Relaxed structures from a DFT study of interstitial H in amorphous In-Zn oxide (In:Zn = 1:1)

They can include metastable forms and reference structures, such as a clean host or a free molecule. Learned potentials proposed many of the starting structures, and made any amorphous part.

A periodic cell (HIn36O90Zn36, charge -1), relaxed in r2SCAN:
163
Lattice="12.7925 0 0 0 12.7925 0 0 0 12.7925" pbc="T T T"
Zn 2.433 5.678 0.025
Zn 9.137 9.703 0.115
O 2.925 3.853 0.392
O 8.485 5.924 0.421
In 12.525 0.931 0.57
O 1.772 1.334 0.623
O 11.32 6.393 0.636
Zn 4.823 3.354 0.667
In 6.655 6.872 0.728
In 0.084 8.045 0.743
O 11.88 3.089 0.789
O 8.582 2.674 0.858
O 7.398 8.94 0.868
In 5.749 12.625 0.882
O 3.781 12.056 1.014
O 10.548 0.683 1.191
O 7.72 0.022 1.325
Zn 12.506 4.954 1.344
O 1.3 6.462 1.27
O 1.42 10.188 1.254
In 3.422 9.88 1.897
O 9.533 10.171 1.93
Zn 9.716 6.154 1.958
Zn 7.377 1.887 2.217
In 10.317 2.691 2.177
Zn 2.281 3.493 2.244
In 2.465 0.201 2.316
O 5.84 3.122 2.398
O 0.426 12.61 2.407
O 12.224 8.689 2.548
In 9.528 12.171 2.485
O 5.988 6.783 2.67
O 0.716 4.426 2.888
In 7.593 9.478 2.892
O 10.124 4.607 3.016
O 8.936 7.602 2.986
O 3.142 8.095 3.034
Zn 10.447 8.825 3.042
O 5.418 9.934 2.965
In 0.269 10.529 3.013
Zn 2.089 6.41 3.087
O 5.756 0.251 3.204
O 2.873 1.957 3.304
O 3.439 4.833 3.35
O 8.839 1.312 3.406
In 5.542 5.001 3.527
O 2.93 11.389 3.693
O 11.251 11.66 3.79
O 11.546 2.111 3.931
In 4.83 1.958 3.998
O 8.323 11.252 4.049
Zn 12.44 0.433 4.097
In 4.903 8.167 4.179
Zn 4.86 11.435 4.17
Zn 0.013 3.562 4.421
Zn 7.221 12.725 4.542
O 7.066 8.595 4.837
Zn 10.053 4.893 4.905
O 0.804 9.719 4.917
Zn 9.846 1.768 4.967
Zn 8.8 7.64 4.965
O 10.247 9.117 4.995
O 5.584 3.576 5.103
O 1.61 6.315 5.138
O 4.875 6.323 5.239
In 3.086 4.803 5.444
In 10.036 11.168 5.428
O 0.913 0.057 5.612
O 4.105 0.771 5.578
O 1.594 3.284 5.647
Zn 2.319 1.478 5.734
O 3.711 9.376 5.717
O 9.1 3.341 5.801
In 2.265 11.124 5.758
O 5.955 11.39 5.789
O 11.747 4.333 5.913
Zn 11.961 9.095 5.887
O 9.627 6.375 5.993
O 7.257 1.04 6.119
In 1.903 8.135 6.098
O 10.316 0.415 6.281
Zn 0.203 5.699 6.494
In 7.071 9.795 6.534
In 7.088 3.152 6.554
O 12.458 7.54 6.937
O 11.615 10.831 6.938
Zn 12.225 0.109 7.021
O 8.628 11.03 7.035
In 5.396 0.16 7.142
In 5.357 6.253 7.269
In 10.557 3.274 7.406
O 3.773 4.705 7.397
O 7.052 4.999 7.5
O 1.746 9.828 7.506
In 8.6 0.306 7.644
Zn 0.905 3.081 7.577
O 3.258 7.392 7.605
O 5.98 8.468 7.699
O 3.731 11.662 7.707
O 2.379 1.744 7.784
In 10.546 6.906 7.803
In 3.907 9.438 7.94
O 12.111 1.982 8.042
O 5.711 2.223 7.988
O 0.913 4.907 8.193
O 9.489 8.639 8.18
Zn 10.162 10.474 8.314
O 8.857 2.339 8.434
Zn 0.218 10.437 8.428
O 10.139 4.959 8.467
In 3.861 2.95 8.56
O 0.562 12.374 8.664
O 6.791 12.653 8.834
In 2.597 0.026 9.065
In 2.809 5.989 9.13
In 8.21 4.808 9.251
O 5.132 6.254 9.365
O 9.674 12.292 9.367
H 1.301 6.955 9.741
O 11.602 10.211 9.709
In 6.285 7.958 9.805
Zn 0.11 5.709 9.854
In 12.61 0.977 10.01
O 4.225 1.14 10.006
O 11.338 6.849 9.957
Zn 9.042 8.564 10.022
O 4.378 9.282 9.965
Zn 9.506 1.578 10.081
In 6.25 1.681 10.068
O 3.404 4.116 10.183
O 8.158 6.726 10.156
O 7.46 9.629 10.406
O 6.801 3.721 10.473
In 7.748 11.693 10.525
O 1.651 1.699 10.599
Zn 11.884 8.562 10.629
Zn 5.016 5.153 11
Zn 10.905 11.496 11.014
O 2.574 11.778 11.013
O 7.935 1.047 11.129
O 11.082 1.773 11.089
O 9.614 4.35 11.205
Zn 4.212 10.82 11.19
O 3.258 6.384 11.332
Zn 1.905 3.483 11.35
O 0.277 4.521 11.362
Zn 3.819 8.105 11.596
Zn 11.38 3.607 11.718
In 9.966 6.4 11.66
O 10.069 8.527 11.703
O 5.808 7.668 11.83
O 0.533 8.971 11.781
O 5.976 11.515 11.83
O 12.547 12.262 11.781
In 3.186 0.852 11.964
O 9.282 11.472 12.017
Zn 1.13 10.818 12.141
Zn 6.187 9.601 12.348
In 7.817 4.048 12.351
O 5.073 1.596 12.648
Zn 8.973 0.702 12.75
O 5.862 4.892 12.776
O 4.12 9.546 12.765

A periodic cell (HIn36O90Zn36, charge -1), relaxed in HSE06:
163
Lattice="12.7925 0 0 0 12.7925 0 0 0 12.7925" pbc="T T T"
Zn 2.415 5.678 0.039
Zn 9.112 9.702 0.112
O 2.914 3.851 0.392
O 8.468 5.921 0.416
In 12.524 0.906 0.605
O 1.772 1.26 0.606
O 11.302 6.351 0.644
Zn 4.82 3.355 0.67
In 6.642 6.858 0.717
In 0.002 7.961 0.726
O 8.575 2.675 0.848
O 11.869 3.05 0.798
O 7.379 8.92 0.872
In 5.754 12.624 0.868
O 3.839 11.997 1.105
O 10.54 0.665 1.193
O 7.707 0.025 1.33
O 1.283 6.458 1.287
O 1.483 10.307 1.289
Zn 12.484 4.909 1.377
In 3.454 9.885 1.881
O 9.486 10.186 1.929
Zn 9.675 6.129 1.97
Zn 7.368 1.895 2.215
In 10.302 2.669 2.179
In 2.471 0.174 2.308
Zn 2.289 3.494 2.261
O 5.834 3.144 2.397
O 0.429 12.631 2.438
O 12.205 8.748 2.476
In 9.515 12.176 2.494
O 5.987 6.761 2.655
O 0.712 4.399 2.901
In 7.592 9.471 2.889
O 10.119 4.585 3.017
O 8.955 7.613 2.983
O 3.174 8.111 3.014
Zn 10.443 8.868 3.037
O 5.432 9.922 2.978
In 0.281 10.54 2.996
Zn 2.112 6.44 3.084
O 5.78 0.284 3.223
O 2.903 1.938 3.263
O 8.846 1.323 3.394
O 3.439 4.844 3.372
In 5.539 5.004 3.537
O 2.942 11.426 3.75
O 11.243 11.646 3.781
O 11.534 2.101 3.935
In 4.832 1.975 3.993
Zn 12.426 0.422 4.119
O 8.329 11.255 4.055
Zn 4.873 11.453 4.141
In 4.91 8.168 4.176
Zn 0.005 3.541 4.434
Zn 7.224 12.726 4.55
O 7.077 8.6 4.834
Zn 10.057 4.877 4.918
O 0.806 9.706 4.893
Zn 9.837 1.761 4.972
Zn 8.824 7.652 4.958
O 10.264 9.125 4.989
O 5.638 3.579 5.077
O 1.613 6.337 5.141
O 4.88 6.338 5.242
In 3.063 4.817 5.445
In 10.039 11.163 5.425
O 0.914 0.055 5.634
O 4.132 0.852 5.609
O 1.603 3.282 5.647
O 3.706 9.361 5.721
In 2.245 11.108 5.746
Zn 2.324 1.469 5.765
O 9.11 3.332 5.822
O 5.942 11.401 5.785
O 11.749 4.323 5.933
Zn 11.973 9.099 5.887
O 9.635 6.378 5.99
O 7.274 1.039 6.129
In 1.913 8.14 6.106
O 10.316 0.395 6.274
In 7.098 3.15 6.544
Zn 0.197 5.708 6.491
In 7.048 9.809 6.51
O 12.442 7.537 6.941
O 11.619 10.832 6.939
Zn 12.226 0.119 7.038
O 8.624 11.009 7.016
In 5.401 0.167 7.131
In 5.353 6.252 7.263
In 10.55 3.274 7.427
O 3.778 4.71 7.373
O 7.037 4.992 7.496
O 1.748 9.839 7.488
In 8.604 0.281 7.631
Zn 0.901 3.089 7.573
O 3.247 7.401 7.614
O 5.978 8.487 7.691
O 3.744 11.674 7.718
O 2.387 1.765 7.807
In 10.54 6.903 7.802
In 3.907 9.445 7.928
O 12.109 1.992 8.048
O 5.719 2.236 7.973
O 0.918 4.918 8.19
O 9.515 8.629 8.208
Zn 10.17 10.464 8.309
O 8.877 2.297 8.418
Zn 0.223 10.466 8.426
In 3.879 2.966 8.545
O 10.11 4.963 8.462
O 0.585 12.394 8.684
O 6.791 12.649 8.816
In 2.623 0.045 9.064
In 2.8 5.994 9.117
In 8.19 4.833 9.24
O 5.129 6.272 9.349
O 9.65 12.26 9.355
O 11.617 10.214 9.715
H 1.318 6.959 9.757
In 6.275 7.972 9.792
Zn 0.099 5.702 9.853
O 4.374 9.291 9.947
In 12.638 0.985 10.027
O 4.253 1.175 10
In 6.287 1.685 10.007
O 11.335 6.849 9.969
Zn 9.033 8.547 10.038
Zn 9.504 1.531 10.066
O 3.404 4.138 10.148
O 8.139 6.726 10.154
O 7.454 9.622 10.403
O 6.856 3.696 10.455
In 7.734 11.682 10.517
O 1.668 1.715 10.594
Zn 11.881 8.568 10.636
Zn 4.987 5.202 11.008
Zn 10.904 11.496 11.016
O 2.595 11.809 11.018
O 7.924 1.021 11.115
O 11.086 1.766 11.052
O 9.629 4.366 11.225
Zn 4.213 10.821 11.192
Zn 1.912 3.506 11.323
O 3.242 6.381 11.343
O 0.272 4.515 11.36
Zn 3.818 8.107 11.558
Zn 11.379 3.583 11.725
In 9.958 6.394 11.663
O 10.065 8.506 11.723
O 5.803 7.644 11.814
O 0.493 8.98 11.846
O 5.981 11.503 11.831
O 12.54 12.274 11.791
In 3.185 0.881 11.94
O 9.269 11.459 12.001
Zn 1.125 10.833 12.184
In 7.827 4.046 12.337
Zn 6.173 9.581 12.347
O 5.026 1.574 12.695
O 5.871 4.875 12.744
O 4.121 9.531 12.748
Zn 8.954 0.687 12.751

A periodic cell (HIn36O90Zn36, charge -1), relaxed in r2SCAN:
163
Lattice="12.7925 0 0 0 12.7925 0 0 0 12.7925" pbc="T T T"
O 5.041 1.566 0.009
Zn 9.059 9.658 0.12
O 2.945 4.037 0.319
O 8.491 5.86 0.457
O 11.293 6.394 0.647
In 12.627 0.932 0.659
O 1.866 1.445 0.723
Zn 4.819 3.38 0.678
In 6.658 6.811 0.714
O 8.662 2.629 0.826
O 11.936 3.083 0.824
In 0.003 8.08 0.851
O 7.346 8.912 0.9
In 5.779 12.564 0.92
O 1.328 6.523 1.137
O 3.824 11.936 1.111
O 10.624 0.641 1.196
O 7.764 0.017 1.315
Zn 12.548 4.984 1.298
O 1.424 10.041 1.26
In 3.427 9.817 1.892
O 9.545 10.12 1.924
Zn 9.724 6.138 1.987
Zn 7.428 1.864 2.187
In 10.358 2.666 2.187
Zn 2.332 3.508 2.168
In 2.567 0.21 2.367
O 5.909 3.129 2.386
O 0.525 12.573 2.43
In 9.559 12.138 2.471
O 6.035 6.779 2.677
O 12.279 8.602 2.749
O 0.792 4.503 2.85
In 7.618 9.425 2.927
O 10.155 4.585 3.028
Zn 2.108 6.371 3.001
O 8.969 7.579 3.041
O 5.432 9.89 2.97
In 0.305 10.498 3.025
O 3.162 8.057 3.068
Zn 10.472 8.825 3.086
O 5.78 0.222 3.217
O 2.926 2.008 3.305
O 3.504 4.834 3.331
O 8.912 1.324 3.374
In 5.604 4.998 3.525
O 2.945 11.397 3.757
O 11.285 11.661 3.794
O 11.634 2.119 3.921
In 4.893 1.97 3.983
O 8.366 11.24 4.035
Zn 12.492 0.42 4.107
In 4.928 8.149 4.213
Zn 4.871 11.378 4.186
Zn 0.089 3.593 4.38
Zn 7.221 12.656 4.555
Zn 9.903 1.757 4.939
Zn 10.105 4.894 4.906
O 7.095 8.59 4.891
Zn 8.841 7.644 5.03
O 10.27 9.118 5.041
O 0.826 9.772 4.952
O 5.652 3.589 5.093
O 1.656 6.32 5.122
O 4.93 6.311 5.281
In 3.157 4.844 5.428
In 10.069 11.177 5.445
O 0.941 0.127 5.645
O 4.136 0.826 5.572
O 1.637 3.349 5.671
O 3.731 9.373 5.714
Zn 2.362 1.537 5.754
O 9.167 3.329 5.807
In 2.265 11.185 5.802
O 5.979 11.364 5.805
O 11.815 4.336 5.896
Zn 11.99 9.155 5.932
O 9.626 6.324 6.046
O 7.286 1.045 6.083
In 1.903 8.167 6.05
O 10.352 0.459 6.303
Zn 0.257 5.716 6.438
In 7.144 3.157 6.537
In 7.093 9.764 6.626
O 12.511 7.548 6.908
O 11.643 10.881 6.973
O 8.645 11.033 7.007
Zn 12.266 0.126 7.066
In 5.405 0.172 7.114
In 5.474 6.234 7.301
In 10.629 3.219 7.37
O 3.829 4.727 7.403
O 7.156 4.975 7.543
O 1.745 9.873 7.499
In 8.583 0.303 7.604
Zn 0.96 3.13 7.597
O 3.137 7.435 7.647
O 5.932 8.402 7.689
O 3.716 11.717 7.674
O 2.44 1.819 7.809
In 10.625 6.938 7.777
O 5.752 2.254 7.943
In 3.886 9.461 7.894
O 12.189 2.014 8.083
O 9.58 8.667 8.09
O 0.959 5.013 8.26
Zn 10.187 10.541 8.385
O 8.885 2.422 8.473
O 10.48 4.926 8.535
Zn 0.26 10.456 8.508
In 3.932 3 8.611
O 0.62 12.401 8.702
O 6.766 12.649 8.808
In 2.653 0.099 9.084
In 2.823 5.963 9.07
In 8.405 4.712 9.238
O 9.594 12.32 9.286
O 5.087 6.265 9.389
Zn 12.402 5.289 9.664
O 11.617 10.258 9.748
In 6.115 8.033 9.884
Zn 8.908 8.465 9.852
O 4.334 9.37 9.917
O 4.289 1.297 10.027
Zn 9.539 1.432 10.041
In 6.35 1.664 9.973
O 11.389 6.893 9.986
O 7.417 9.676 9.958
In 12.635 0.912 10.106
O 8.168 6.616 10.11
O 3.466 4.218 10.251
O 6.858 3.698 10.446
In 7.794 11.626 10.52
O 1.669 1.755 10.618
Zn 11.703 8.593 10.707
Zn 5.292 5.015 10.853
H 1.644 9.569 10.887
O 2.398 6.794 10.958
O 2.741 11.936 11.02
O 7.941 0.982 11.133
O 11.056 1.689 11.121
O 9.636 4.336 11.189
Zn 2.966 8.582 11.217
Zn 4.308 10.893 11.19
Zn 1.887 3.551 11.32
O 0.173 4.418 11.261
Zn 11.172 11.156 11.493
O 9.781 8.476 11.596
In 9.912 6.401 11.669
Zn 11.331 3.498 11.778
O 5.746 7.587 11.859
O 6.066 11.362 11.921
O 12.725 12.307 11.865
In 3.204 0.964 11.976
O 9.35 11.421 12.011
Zn 1.192 10.708 12.125
O 12.271 9.511 12.288
In 7.856 3.994 12.355
Zn 2.432 5.814 12.548
Zn 5.893 9.437 12.576
Zn 9.056 0.645 12.722
O 5.898 4.839 12.724
O 3.94 9.459 12.686

A periodic cell (HIn36O90Zn36, charge -1), relaxed in HSE06:
163
Lattice="12.7925 0 0 0 12.7925 0 0 0 12.7925" pbc="T T T"
O 4.997 1.547 0.036
Zn 9.038 9.651 0.115
O 2.942 4.044 0.32
O 8.482 5.857 0.457
In 12.618 0.904 0.685
O 1.855 1.372 0.693
Zn 4.825 3.382 0.669
O 11.283 6.368 0.658
In 6.651 6.801 0.697
O 8.652 2.627 0.824
O 11.926 3.048 0.832
In 12.738 8.04 0.861
O 7.329 8.892 0.902
In 5.77 12.566 0.91
O 1.315 6.539 1.145
O 10.612 0.624 1.2
O 3.861 11.88 1.188
O 7.742 0.016 1.324
Zn 12.536 4.953 1.306
O 1.446 10.064 1.286
In 3.446 9.791 1.86
O 9.504 10.135 1.923
Zn 9.7 6.121 1.998
Zn 7.419 1.871 2.188
In 10.347 2.652 2.188
Zn 2.346 3.534 2.189
In 2.568 0.196 2.353
O 5.899 3.147 2.378
O 0.528 12.565 2.448
In 9.545 12.14 2.481
O 6.027 6.757 2.655
O 12.258 8.63 2.732
O 0.791 4.506 2.858
In 7.609 9.416 2.917
O 10.142 4.565 3.034
Zn 2.104 6.385 3.004
O 8.979 7.592 3.036
O 3.182 8.057 3.044
O 5.432 9.872 2.976
In 0.316 10.494 3.026
Zn 10.456 8.871 3.092
O 5.786 0.258 3.223
O 2.951 2 3.253
O 8.912 1.325 3.371
O 3.508 4.844 3.365
In 5.606 5.002 3.527
O 2.94 11.448 3.81
O 11.273 11.648 3.792
O 11.631 2.112 3.919
In 4.889 1.997 3.974
O 8.361 11.239 4.04
Zn 12.483 0.406 4.114
Zn 4.869 11.395 4.136
In 4.919 8.145 4.206
Zn 0.086 3.587 4.389
Zn 7.22 12.668 4.548
Zn 9.905 1.749 4.94
Zn 10.109 4.881 4.922
O 7.092 8.586 4.875
O 0.825 9.763 4.946
Zn 8.857 7.653 5.018
O 10.271 9.13 5.048
O 5.726 3.593 5.062
O 1.658 6.342 5.137
O 4.941 6.324 5.288
In 3.144 4.873 5.442
In 10.061 11.176 5.448
O 4.161 0.927 5.598
O 0.937 0.131 5.66
O 1.651 3.361 5.673
O 3.719 9.352 5.712
Zn 2.358 1.538 5.78
O 9.185 3.315 5.827
In 2.245 11.183 5.798
O 5.953 11.387 5.779
O 11.823 4.335 5.912
Zn 11.988 9.158 5.939
O 9.633 6.333 6.042
O 7.3 1.04 6.093
In 1.894 8.178 6.069
O 10.339 0.435 6.297
Zn 0.254 5.727 6.45
In 7.163 3.15 6.529
In 7.05 9.79 6.565
O 12.491 7.547 6.92
O 11.636 10.881 6.981
O 8.624 11.006 6.993
Zn 12.26 0.136 7.076
In 5.41 0.188 7.093
In 5.518 6.228 7.285
In 10.629 3.222 7.39
O 3.854 4.742 7.389
O 7.172 4.961 7.544
O 1.743 9.895 7.487
In 8.579 0.277 7.596
Zn 0.955 3.139 7.598
O 3.1 7.459 7.67
O 5.934 8.429 7.676
O 3.719 11.736 7.651
O 2.448 1.842 7.827
In 10.612 6.926 7.785
O 5.768 2.269 7.932
In 3.874 9.47 7.874
O 12.186 2.018 8.071
O 9.6 8.647 8.151
O 0.978 5.022 8.272
Zn 10.188 10.519 8.385
O 8.898 2.388 8.47
O 10.449 4.928 8.527
Zn 0.262 10.486 8.513
In 3.953 3.012 8.592
O 0.643 12.422 8.712
O 6.754 12.643 8.791
In 2.682 0.114 9.066
In 2.854 5.969 9.061
In 8.414 4.704 9.241
O 9.557 12.281 9.277
O 5.112 6.277 9.354
Zn 12.469 5.335 9.703
O 11.63 10.265 9.76
In 6.375 1.669 9.933
In 6.061 8.065 9.868
Zn 8.871 8.426 9.886
O 4.312 9.387 9.89
O 4.314 1.332 10.012
Zn 9.546 1.39 10.033
O 11.394 6.879 10.003
In 12.675 0.903 10.127
O 8.19 6.573 10.14
O 7.397 9.648 10.064
O 3.492 4.231 10.224
O 6.888 3.686 10.439
In 7.777 11.621 10.516
O 1.683 1.78 10.608
Zn 11.682 8.597 10.703
Zn 5.328 5.023 10.827
O 2.411 6.786 10.945
H 1.64 9.607 10.892
O 2.769 11.978 10.99
O 7.933 0.964 11.116
O 11.078 1.679 11.079
O 9.653 4.326 11.211
Zn 2.95 8.584 11.198
Zn 4.294 10.894 11.198
Zn 1.909 3.572 11.307
O 0.189 4.425 11.292
Zn 11.161 11.151 11.493
O 9.789 8.452 11.616
In 9.911 6.384 11.672
Zn 11.346 3.473 11.775
O 5.752 7.567 11.838
In 3.199 0.992 11.942
O 6.056 11.371 11.921
O 12.715 12.301 11.879
O 9.333 11.412 12.001
Zn 1.156 10.691 12.169
O 12.272 9.477 12.307
In 7.873 3.997 12.352
Zn 5.915 9.43 12.534
Zn 2.417 5.833 12.56
Zn 9.025 0.627 12.731
O 5.916 4.825 12.7
O 3.951 9.446 12.662

A periodic cell (HIn36O90Zn36, charge -1), relaxed in r2SCAN:
163
Lattice="12.7925 0 0 0 12.7925 0 0 0 12.7925" pbc="T T T"
Zn 9.083 9.698 0.141
O 2.853 4.029 0.297
O 8.412 5.896 0.435
In 12.539 0.899 0.58
O 1.788 1.352 0.627
In 12.685 8.02 0.584
Zn 4.739 3.417 0.674
O 11.178 6.22 0.695
In 6.578 6.833 0.705
O 8.611 2.653 0.873
O 11.917 3.06 0.852
O 7.346 8.881 0.855
In 5.741 12.599 0.923
O 1.407 10.14 1.074
O 3.785 11.98 1.057
O 10.561 0.647 1.213
O 1.202 6.469 1.199
O 7.713 0.023 1.358
Zn 12.456 4.971 1.474
In 3.414 9.854 1.816
Zn 9.63 6.093 2.001
O 9.481 10.131 1.962
Zn 7.375 1.891 2.233
In 10.332 2.654 2.215
Zn 2.294 3.56 2.167
In 2.494 0.22 2.326
O 5.848 3.154 2.385
O 0.46 12.561 2.396
O 12.225 8.639 2.504
In 9.516 12.143 2.506
O 5.981 6.797 2.671
O 0.751 4.449 2.937
In 7.584 9.418 2.901
In 0.277 10.471 2.902
Zn 2.084 6.427 2.967
O 8.943 7.574 3.037
O 3.13 8.112 3.009
O 5.422 9.919 2.952
O 10.093 4.56 3.074
Zn 10.466 8.795 3.064
O 5.757 0.258 3.232
O 2.894 2.015 3.246
O 3.464 4.866 3.325
O 8.853 1.316 3.424
In 5.569 5.01 3.528
O 2.934 11.407 3.705
O 11.252 11.64 3.784
In 4.833 1.989 3.988
O 11.588 2.084 3.955
Zn 12.46 0.384 4.094
O 8.331 11.239 4.084
In 4.887 8.173 4.176
Zn 4.861 11.406 4.165
Zn 0.056 3.527 4.439
Zn 7.221 12.709 4.563
Zn 10.081 4.889 4.947
O 7.075 8.572 4.858
O 0.799 9.727 4.853
Zn 9.876 1.744 4.98
Zn 8.834 7.629 5.016
O 10.268 9.101 5.023
O 5.647 3.592 5.096
O 1.61 6.338 5.123
O 4.883 6.329 5.262
In 3.097 4.854 5.412
In 10.052 11.165 5.445
O 0.924 0.09 5.633
O 4.122 0.835 5.594
O 1.63 3.319 5.688
O 3.724 9.372 5.703
In 2.216 11.133 5.726
Zn 2.333 1.498 5.789
O 5.963 11.378 5.792
O 9.155 3.324 5.851
O 11.802 4.325 5.934
Zn 12.001 9.157 5.911
O 7.301 1.036 6.142
O 9.624 6.34 6.073
In 1.898 8.167 6.059
O 10.358 0.437 6.334
Zn 0.198 5.75 6.446
In 7.103 9.781 6.545
In 7.127 3.156 6.552
O 12.47 7.565 6.943
O 11.621 10.833 6.967
Zn 12.269 0.014 7.072
In 5.421 0.163 7.127
O 8.642 11.046 7.061
In 5.434 6.231 7.271
In 10.623 3.233 7.412
O 3.796 4.713 7.384
O 1.738 9.882 7.452
Zn 0.943 3.151 7.595
O 7.13 4.981 7.562
O 3.159 7.428 7.634
In 8.639 0.318 7.671
O 5.988 8.422 7.678
O 3.78 11.693 7.749
O 2.401 1.796 7.822
In 10.576 6.984 7.831
In 3.892 9.457 7.916
O 5.742 2.244 7.966
O 12.194 2.01 8.084
O 9.389 8.64 8.143
O 0.935 5.031 8.275
Zn 10.187 10.449 8.31
O 8.902 2.413 8.508
In 3.907 2.978 8.591
O 10.453 4.949 8.564
Zn 0.356 10.337 8.742
O 0.592 12.329 8.723
O 6.818 12.658 8.841
In 2.634 0.067 9.072
In 2.811 5.953 9.051
In 8.397 4.752 9.256
O 5.091 6.262 9.372
O 9.684 12.352 9.407
Zn 12.413 5.379 9.7
In 6.322 7.942 9.778
O 11.457 10.137 9.778
O 4.432 9.276 9.917
In 12.628 0.97 10.026
O 4.274 1.264 10.026
In 6.323 1.684 10.004
O 11.38 6.965 9.999
Zn 9.077 8.578 10.017
Zn 9.546 1.549 10.135
O 8.188 6.689 10.12
O 3.458 4.21 10.226
O 6.86 3.723 10.448
O 1.09 9.499 10.533
O 7.448 9.607 10.453
O 1.679 1.704 10.588
H 1.649 8.704 10.574
In 7.74 11.687 10.556
Zn 5.27 4.984 10.834
O 2.397 6.865 10.935
Zn 11.97 8.619 10.921
Zn 10.889 11.485 11.048
O 2.702 11.878 11.012
O 11.13 1.793 11.132
O 7.938 1.062 11.16
O 9.635 4.352 11.211
Zn 4.242 10.78 11.157
Zn 1.932 3.453 11.335
O 0.29 4.531 11.312
Zn 3.803 7.999 11.463
In 9.934 6.416 11.709
O 9.971 8.515 11.734
Zn 11.392 3.606 11.832
O 5.705 7.541 11.771
O 12.569 12.245 11.767
O 5.978 11.508 11.857
In 3.226 0.899 11.976
Zn 1.241 10.868 12.033
O 9.262 11.477 12.052
Zn 6.153 9.548 12.327
In 7.832 4.014 12.375
Zn 1.986 5.74 12.436
O 5.849 4.848 12.716
O 4.114 9.452 12.69
Zn 8.971 0.685 12.784
O 5.026 1.608 12.789

A periodic cell (HIn36O90Zn36, charge -1), relaxed in HSE06:
163
Lattice="12.7925 0 0 0 12.7925 0 0 0 12.7925" pbc="T T T"
O 4.991 1.59 0.026
Zn 9.057 9.697 0.135
O 2.856 4.021 0.302
O 8.4 5.897 0.434
In 12.535 0.877 0.61
O 1.782 1.284 0.614
In 12.649 7.982 0.563
Zn 4.75 3.418 0.674
O 11.164 6.192 0.709
In 6.571 6.825 0.695
O 8.607 2.657 0.864
O 11.905 3.027 0.855
O 7.319 8.87 0.86
In 5.742 12.601 0.908
O 1.454 10.215 1.107
O 3.832 11.936 1.136
O 10.553 0.632 1.215
O 1.186 6.462 1.22
O 7.696 0.032 1.363
Zn 12.446 4.948 1.492
In 3.439 9.843 1.796
Zn 9.611 6.075 2.011
O 9.436 10.149 1.956
Zn 7.372 1.902 2.231
In 10.324 2.64 2.215
Zn 2.297 3.562 2.185
In 2.499 0.199 2.318
O 5.84 3.167 2.388
O 0.464 12.563 2.421
O 12.204 8.676 2.455
In 9.5 12.148 2.514
O 5.972 6.77 2.655
O 0.743 4.424 2.948
In 7.577 9.409 2.896
In 0.278 10.471 2.882
Zn 2.096 6.444 2.966
O 8.948 7.586 3.024
O 3.158 8.116 2.986
Zn 10.456 8.831 3.049
O 5.426 9.902 2.967
O 10.083 4.538 3.079
O 5.767 0.282 3.25
O 2.923 1.997 3.208
O 8.86 1.324 3.412
O 3.462 4.871 3.354
In 5.562 5.007 3.534
O 2.935 11.446 3.755
O 11.236 11.633 3.776
In 4.833 1.998 3.991
O 11.581 2.076 3.956
Zn 12.444 0.371 4.107
O 8.33 11.243 4.087
Zn 4.864 11.416 4.14
In 4.884 8.17 4.176
Zn 0.051 3.512 4.457
Zn 7.215 12.706 4.569
O 0.791 9.704 4.829
O 7.078 8.575 4.852
Zn 9.874 1.735 4.983
Zn 10.085 4.869 4.962
Zn 8.852 7.642 4.999
O 10.274 9.112 5.009
O 5.698 3.59 5.074
O 1.615 6.353 5.139
O 4.888 6.339 5.266
In 3.082 4.868 5.422
In 10.047 11.159 5.443
O 0.918 0.086 5.649
O 4.143 0.906 5.631
O 1.642 3.32 5.698
O 3.708 9.353 5.706
In 2.17 11.111 5.698
Zn 2.333 1.487 5.824
O 5.942 11.383 5.79
O 9.165 3.309 5.867
Zn 11.996 9.154 5.91
O 11.809 4.314 5.964
O 9.642 6.351 6.053
In 1.892 8.169 6.082
O 7.308 1.028 6.151
O 10.35 0.413 6.326
In 7.14 3.143 6.545
Zn 0.198 5.752 6.457
In 7.076 9.793 6.519
O 12.459 7.562 6.946
O 11.617 10.832 6.962
O 8.629 11.021 7.044
Zn 12.263 0.009 7.088
In 5.425 0.165 7.125
In 5.461 6.226 7.256
In 10.608 3.234 7.438
O 3.81 4.724 7.369
O 1.737 9.909 7.431
O 7.129 4.968 7.548
Zn 0.931 3.159 7.599
In 8.638 0.29 7.659
O 3.125 7.454 7.662
O 5.988 8.428 7.663
O 2.402 1.813 7.848
In 10.569 6.968 7.826
O 3.814 11.703 7.797
In 3.885 9.471 7.905
O 5.751 2.254 7.958
O 12.184 2.019 8.094
O 9.421 8.626 8.162
O 0.953 5.042 8.294
Zn 10.198 10.434 8.31
O 8.903 2.362 8.488
O 10.373 4.956 8.54
In 3.922 2.986 8.57
O 0.609 12.352 8.742
Zn 0.375 10.358 8.766
O 6.818 12.657 8.831
In 2.842 5.958 9.046
In 2.654 0.082 9.078
In 8.373 4.785 9.253
O 5.104 6.267 9.343
O 9.658 12.313 9.395
Zn 12.499 5.447 9.751
In 6.303 7.956 9.766
O 11.47 10.137 9.791
O 4.433 9.28 9.898
In 12.652 0.983 10.041
O 4.297 1.297 10.024
In 6.348 1.69 9.964
O 11.371 6.953 9.997
Zn 9.053 8.552 10.021
Zn 9.542 1.509 10.114
O 8.147 6.693 10.117
O 3.482 4.215 10.198
O 6.888 3.72 10.437
O 7.431 9.607 10.441
O 1.137 9.545 10.522
In 7.728 11.681 10.547
O 1.692 1.724 10.589
H 1.658 8.732 10.568
Zn 5.293 4.989 10.815
O 2.411 6.838 10.933
Zn 11.966 8.617 10.93
O 2.724 11.912 11.02
O 7.928 1.048 11.146
O 11.128 1.798 11.089
Zn 4.244 10.785 11.144
Zn 10.884 11.482 11.051
O 9.643 4.377 11.223
Zn 1.955 3.477 11.318
O 0.303 4.533 11.341
Zn 3.802 8.003 11.439
In 9.939 6.416 11.727
O 9.935 8.494 11.74
Zn 11.389 3.591 11.834
O 5.697 7.521 11.76
O 12.56 12.261 11.775
O 5.981 11.501 11.856
In 3.224 0.931 11.957
Zn 1.246 10.88 12.045
O 9.245 11.473 12.039
Zn 6.145 9.535 12.314
In 7.849 4.023 12.368
Zn 1.974 5.744 12.457
O 5.868 4.834 12.696
O 4.112 9.449 12.67
Zn 8.951 0.676 12.785
